Relaxed structures: P-3m1 Ta2C(0001) on F-43m ZnS(100)

10 cells of Ta2C(0001) on 6 of ZnS(100), with [1-100] along [001]; the film is strained by +3.9% and −0.1% in the plane and −1.1% along its normal. The learned potential PET-MAD placed the film on the substrate, for up to three pairs of terminations. DFT then relaxed up to 6 Å on each side of the interface, with the rest of the substrate held and the rest of the film rigid, and the same atoms of each slab alone.

The interface (30 C, 42 S, 60 Ta and 42 Zn atoms), relaxed in r2SCAN+rVV10:
174
Lattice="3.7975 3.7975 0 -11.3925 11.3925 0 0 0 44.8" pbc="T T F"
Zn 1.893 1.901 7.013
Zn -1.904 5.698 7.013
Zn -5.702 9.496 7.013
S -0.214 1.901 7.213
S -4.012 5.699 7.213
S 0.205 5.699 7.209
S -7.809 9.496 7.213
S -3.593 9.496 7.209
S -7.39 13.294 7.209
Zn -0.002 0.001 8.6
Zn -3.799 3.799 8.6
Zn -0.002 3.801 8.6
Zn -7.597 7.596 8.6
Zn -3.8 7.598 8.6
Zn -7.597 11.396 8.6
S -1.901 3.815 9.952
S 1.896 3.783 9.95
S -5.698 7.613 9.952
S -1.901 7.58 9.95
S -9.496 11.41 9.952
S -5.699 11.378 9.95
Zn -1.898 1.899 11.29
Zn 1.899 1.901 11.312
Zn -5.696 5.696 11.29
Zn -1.898 5.698 11.312
Zn -9.493 9.494 11.29
Zn -5.696 9.496 11.312
S 0 1.899 12.634
S -3.797 5.696 12.634
S 0 5.696 12.634
S -7.595 9.494 12.634
S -3.797 9.494 12.634
S -7.595 13.291 12.634
Zn 0 0 13.976
Zn -3.797 3.797 13.976
Zn 0 3.797 13.976
Zn -7.595 7.595 13.976
Zn -3.797 7.595 13.976
Zn -7.595 11.393 13.976
S -1.899 3.798 15.319
S 1.899 3.797 15.319
S -5.696 7.595 15.319
S -1.899 7.595 15.319
S -9.494 11.393 15.319
S -5.696 11.393 15.319
Zn -1.899 1.899 16.662
Zn 1.899 1.899 16.662
Zn -5.696 5.696 16.662
Zn -1.899 5.696 16.662
Zn -9.494 9.494 16.662
Zn -5.696 9.494 16.662
S 0 1.899 18.004
S -3.797 5.696 18.004
S 0 5.696 18.004
S -7.595 9.494 18.004
S -3.797 9.494 18.004
S -7.595 13.291 18.004
Zn 3.764 3.768 19.256
Zn -7.553 7.582 19.277
Zn -7.52 11.43 19.335
Zn -0.136 3.835 19.363
Zn -3.687 7.576 19.422
Zn -0.055 7.599 19.472
S 1.847 3.684 20.534
S -9.512 11.366 20.505
S -5.679 7.592 20.647
S -5.588 11.456 20.658
S -1.979 3.888 20.873
S -1.871 7.547 20.984
Zn -1.349 1.798 21.556
Zn 1.241 1.794 21.702
Zn -6.362 9.508 21.683
Zn -8.92 9.604 21.872
Zn -2.116 9.596 22.06
Zn -1.47 6.715 23.336
Zn -1.948 3.951 23.401
Zn -7.329 10.646 23.538
Zn -0.244 1.679 23.619
S 0.875 4.603 23.829
S -4.292 5.982 23.786
S -3.665 9.133 23.826
S -6.756 8.272 23.943
S -9.329 12.608 23.948
S -6.333 13.325 23.966
Ta -6.14 6.554 25.547
Ta -1.72 2.151 25.646
Ta 1.383 2.932 25.643
Ta -3.875 4.372 25.608
Ta -0.85 5.191 25.598
Ta -3.131 7.384 25.562
Ta -5.416 9.62 25.595
Ta -8.401 8.943 25.695
Ta -10.666 11.285 25.679
Ta -7.625 12.067 25.707
C -3.639 9.144 26.849
C 0.135 1.664 26.873
C -2.126 3.926 26.88
C 0.886 4.678 26.91
C -4.384 6.131 26.857
C -1.359 6.924 26.857
C -6.623 8.394 26.891
C -8.926 10.737 26.864
C -5.868 11.454 26.851
C -8.207 13.825 26.869
Ta -0.359 3.391 28.089
Ta 2.703 4.164 28.069
Ta -2.627 5.653 28.078
Ta 0.403 6.429 28.096
Ta -4.902 7.911 28.072
Ta -1.871 8.674 28.073
Ta -7.166 10.225 28.065
Ta -4.131 10.958 28.069
Ta -9.447 12.524 28.088
Ta -6.413 13.272 28.091
Ta -1.646 2.078 30.505
Ta 1.392 2.837 30.505
Ta -3.924 4.356 30.505
Ta -0.886 5.115 30.505
Ta -6.203 6.635 30.505
Ta -3.165 7.394 30.505
Ta -8.481 8.913 30.505
Ta -5.443 9.672 30.505
Ta -10.76 11.191 30.505
Ta -7.722 11.951 30.505
C 0.127 1.574 31.734
C -2.151 3.853 31.734
C 0.887 4.612 31.734
C -4.43 6.131 31.734
C -1.392 6.891 31.734
C -6.708 8.41 31.734
C -3.67 9.169 31.734
C -8.987 10.688 31.734
C -5.949 11.448 31.734
C -8.227 13.726 31.734
Ta -0.376 3.348 32.963
Ta 2.662 4.108 32.963
Ta -2.655 5.627 32.963
Ta 0.383 6.386 32.963
Ta -4.933 7.905 32.963
Ta -1.895 8.665 32.963
Ta -7.212 10.184 32.963
Ta -4.174 10.943 32.963
Ta -9.49 12.462 32.963
Ta -6.452 13.222 32.963
Ta -1.655 2.066 35.376
Ta 1.383 2.825 35.376
Ta -3.933 4.344 35.376
Ta -0.895 5.104 35.376
Ta -6.212 6.623 35.376
Ta -3.174 7.382 35.376
Ta -8.49 8.901 35.376
Ta -5.452 9.661 35.376
Ta -10.769 11.18 35.376
Ta -7.731 11.939 35.376
C 0.116 1.561 36.582
C -2.163 3.839 36.582
C 0.875 4.599 36.582
C -4.441 6.118 36.582
C -1.403 6.877 36.582
C -6.72 8.396 36.582
C -3.682 9.156 36.582
C -8.998 10.675 36.582
C -5.96 11.434 36.582
C -8.239 13.713 36.582
Ta -0.388 3.334 37.81
Ta 2.65 4.094 37.81
Ta -2.667 5.613 37.81
Ta 0.371 6.372 37.81
Ta -4.945 7.891 37.81
Ta -1.907 8.651 37.81
Ta -7.224 10.17 37.81
Ta -4.186 10.929 37.81
Ta -9.502 12.448 37.81
Ta -6.464 13.208 37.81

The strained slab of P-3m1 Ta2C(0001) alone (30 C and 60 Ta atoms), relaxed in r2SCAN+rVV10:
90
Lattice="3.7975 3.7975 0 -11.3925 11.3925 0 0 0 25.6" pbc="T T F"
Ta -1.587 2.121 6.704
Ta 1.451 2.88 6.704
Ta -3.865 4.399 6.704
Ta -0.827 5.159 6.704
Ta -6.144 6.678 6.704
Ta -3.106 7.437 6.704
Ta -8.422 8.956 6.704
Ta -5.384 9.716 6.704
Ta -10.7 11.235 6.704
Ta -7.662 11.994 6.704
C 0.18 1.609 7.896
C -2.099 3.887 7.896
C 0.939 4.646 7.896
C -4.378 6.165 7.896
C -1.339 6.925 7.896
C -6.656 8.444 7.896
C -3.618 9.204 7.896
C -8.934 10.722 7.896
C -5.896 11.482 7.896
C -8.175 13.761 7.896
Ta -0.331 3.377 9.13
Ta 2.707 4.136 9.13
Ta -2.609 5.655 9.13
Ta 0.429 6.415 9.13
Ta -4.888 7.934 9.13
Ta -1.85 8.693 9.13
Ta -7.166 10.212 9.13
Ta -4.128 10.972 9.13
Ta -9.445 12.491 9.13
Ta -6.407 13.25 9.13
Ta -1.633 2.073 11.572
Ta 1.405 2.833 11.572
Ta -3.911 4.352 11.572
Ta -0.873 5.111 11.572
Ta -6.19 6.63 11.572
Ta -3.152 7.39 11.572
Ta -8.468 8.909 11.572
Ta -5.43 9.668 11.572
Ta -10.747 11.187 11.572
Ta -7.709 11.947 11.572
C 0.14 1.57 12.801
C -2.138 3.848 12.801
C 0.9 4.608 12.801
C -4.417 6.127 12.801
C -1.379 6.886 12.801
C -6.695 8.405 12.801
C -3.657 9.165 12.801
C -8.974 10.684 12.801
C -5.936 11.443 12.801
C -8.214 13.722 12.801
Ta -0.363 3.344 14.03
Ta 2.675 4.104 14.03
Ta -2.642 5.623 14.03
Ta 0.397 6.382 14.03
Ta -4.92 7.901 14.03
Ta -1.882 8.661 14.03
Ta -7.198 10.18 14.03
Ta -4.16 10.939 14.03
Ta -9.477 12.458 14.03
Ta -6.439 13.218 14.03
Ta -1.642 2.062 16.443
Ta 1.396 2.821 16.443
Ta -3.92 4.34 16.443
Ta -0.882 5.1 16.443
Ta -6.199 6.619 16.443
Ta -3.161 7.378 16.443
Ta -8.477 8.897 16.443
Ta -5.439 9.657 16.443
Ta -10.756 11.176 16.443
Ta -7.718 11.935 16.443
C 0.129 1.556 17.649
C -2.15 3.835 17.649
C 0.888 4.595 17.649
C -4.428 6.114 17.649
C -1.39 6.873 17.649
C -6.707 8.392 17.649
C -3.669 9.152 17.649
C -8.985 10.67 17.649
C -5.947 11.43 17.649
C -8.226 13.709 17.649
Ta -0.375 3.33 18.877
Ta 2.663 4.09 18.877
Ta -2.654 5.609 18.877
Ta 0.384 6.368 18.877
Ta -4.932 7.887 18.877
Ta -1.894 8.647 18.877
Ta -7.211 10.166 18.877
Ta -4.173 10.925 18.877
Ta -9.489 12.444 18.877
Ta -6.451 13.204 18.877

The interface (30 C, 42 S, 60 Ta and 42 Zn atoms), relaxed in r2SCAN+rVV10:
174
Lattice="3.7975 3.7975 0 -11.3925 11.3925 0 0 0 46.08" pbc="T T F"
S -0.004 1.899 6.854
S -3.802 5.696 6.854
S -7.599 9.494 6.854
Zn -0.004 0.452 8.463
Zn -0.002 3.349 8.462
Zn -3.801 4.25 8.463
Zn -3.8 7.146 8.462
Zn -7.599 8.047 8.463
Zn -7.597 10.944 8.462
S -1.901 3.8 9.725
S 1.893 3.801 9.727
S -5.699 7.598 9.725
S -1.905 7.598 9.727
S -9.496 11.395 9.725
S -5.702 11.396 9.727
Zn -1.876 5.699 11.079
Zn 1.87 5.699 11.081
Zn -5.673 9.497 11.079
Zn -1.927 9.497 11.081
Zn -9.471 13.294 11.079
Zn -5.725 13.294 11.081
S -0.003 1.899 12.407
S -3.8 5.696 12.407
S -0.003 5.697 12.436
S -7.598 9.494 12.407
S -3.8 9.494 12.436
S -7.598 13.292 12.436
Zn 0 0 13.762
Zn -3.797 3.797 13.762
Zn 0 3.797 13.762
Zn -7.595 7.595 13.762
Zn -3.797 7.595 13.762
Zn -7.595 11.393 13.762
S -1.899 3.798 15.105
S 1.899 3.797 15.105
S -5.696 7.595 15.105
S -1.899 7.595 15.105
S -9.494 11.393 15.105
S -5.696 11.393 15.105
Zn -1.899 1.899 16.447
Zn 1.899 1.899 16.447
Zn -5.696 5.696 16.447
Zn -1.899 5.696 16.447
Zn -9.494 9.494 16.447
Zn -5.696 9.494 16.447
S 0 1.899 17.79
S -3.797 5.696 17.79
S 0 5.696 17.79
S -7.595 9.494 17.79
S -3.797 9.494 17.79
S -7.595 13.291 17.79
Zn 0 0 19.133
Zn -3.797 3.797 19.133
Zn 0 3.797 19.133
Zn -7.595 7.595 19.133
Zn -3.797 7.595 19.133
Zn -7.595 11.393 19.133
S -5.701 7.527 20.42
S -9.492 11.464 20.427
S -1.884 3.797 20.485
S 1.894 3.814 20.519
S -1.904 7.559 20.51
S -5.705 11.343 20.47
Zn -9.453 9.55 21.657
Zn -5.71 9.368 21.766
Zn -1.928 9.494 21.827
Zn -1.86 1.948 21.872
Zn 1.864 1.895 21.859
Zn -1.873 5.644 21.894
S -7.649 9.335 23.047
S -7.51 13.354 23.029
S -3.859 9.413 23.146
S -3.861 5.682 23.191
S 0.068 5.704 23.219
S 0.012 1.788 23.326
Zn -7.061 11.304 24.071
Zn -4.546 11.215 24.51
Zn 0.531 3.681 24.622
Zn -3.517 7.569 24.644
Zn -0.49 7.598 24.649
Zn -7.76 14.935 24.761
S -5.985 7.571 25.344
S -1.853 4.729 25.436
S -8.91 11.715 25.387
Ta -2.317 6.633 27.036
Ta -4.701 8.865 27.045
Ta -6.913 11.223 27.028
Ta -9.218 13.532 27.031
Ta -0.915 1.317 27.105
Ta -5.461 5.84 27.061
Ta -7.682 8.112 27.116
Ta -9.949 10.443 27.127
Ta -3.1 3.594 27.17
Ta -0.106 4.375 27.163
C 1.69 3.873 28.334
C -3.653 5.366 28.275
C -5.924 7.62 28.335
C -2.917 8.399 28.281
C -8.185 9.924 28.283
C -5.163 10.659 28.294
C -10.493 12.207 28.269
C -7.473 12.936 28.275
C -1.353 3.083 28.353
C -0.629 6.111 28.351
Ta 0.42 2.57 29.515
Ta -4.153 7.114 29.502
Ta -1.138 7.885 29.521
Ta -6.45 9.42 29.511
Ta -3.412 10.149 29.524
Ta -8.719 11.689 29.512
Ta -5.683 12.441 29.509
Ta -7.943 14.717 29.511
Ta -1.897 4.855 29.557
Ta 1.166 5.616 29.556
Ta -0.903 1.271 31.955
Ta -3.181 3.55 31.955
Ta -0.143 4.309 31.955
Ta -5.46 5.828 31.955
Ta -2.422 6.588 31.955
Ta -7.738 8.107 31.955
Ta -4.7 8.866 31.955
Ta -10.017 10.385 31.955
Ta -6.979 11.145 31.955
Ta -9.257 13.423 31.955
C -1.408 3.046 33.184
C 1.63 3.806 33.184
C -3.687 5.325 33.184
C -0.649 6.084 33.184
C -5.965 7.603 33.184
C -2.927 8.363 33.184
C -8.244 9.882 33.184
C -5.206 10.641 33.184
C -10.522 12.16 33.184
C -7.484 12.92 33.184
Ta 0.367 2.542 34.413
Ta -1.912 4.821 34.413
Ta 1.126 5.58 34.413
Ta -4.19 7.099 34.413
Ta -1.152 7.859 34.413
Ta -6.469 9.378 34.413
Ta -3.431 10.137 34.413
Ta -8.747 11.656 34.413
Ta -5.709 12.416 34.413
Ta -7.988 14.694 34.413
Ta -0.912 1.26 36.826
Ta -3.191 3.538 36.826
Ta -0.152 4.298 36.826
Ta -5.469 5.817 36.826
Ta -2.431 6.576 36.826
Ta -7.747 8.095 36.826
Ta -4.709 8.855 36.826
Ta -10.026 10.374 36.826
Ta -6.988 11.133 36.826
Ta -9.267 13.412 36.826
C -1.42 3.033 38.032
C 1.618 3.792 38.032
C -3.699 5.311 38.032
C -0.661 6.071 38.032
C -5.977 7.59 38.032
C -2.939 8.349 38.032
C -8.256 9.868 38.032
C -5.218 10.628 38.032
C -10.534 12.147 38.032
C -7.496 12.906 38.032
Ta 0.354 2.528 39.26
Ta -1.924 4.806 39.26
Ta 1.114 5.566 39.26
Ta -4.203 7.085 39.26
Ta -1.165 7.845 39.26
Ta -6.481 9.363 39.26
Ta -3.443 10.123 39.26
Ta -8.76 11.642 39.26
Ta -5.722 12.402 39.26
Ta -8 14.68 39.26
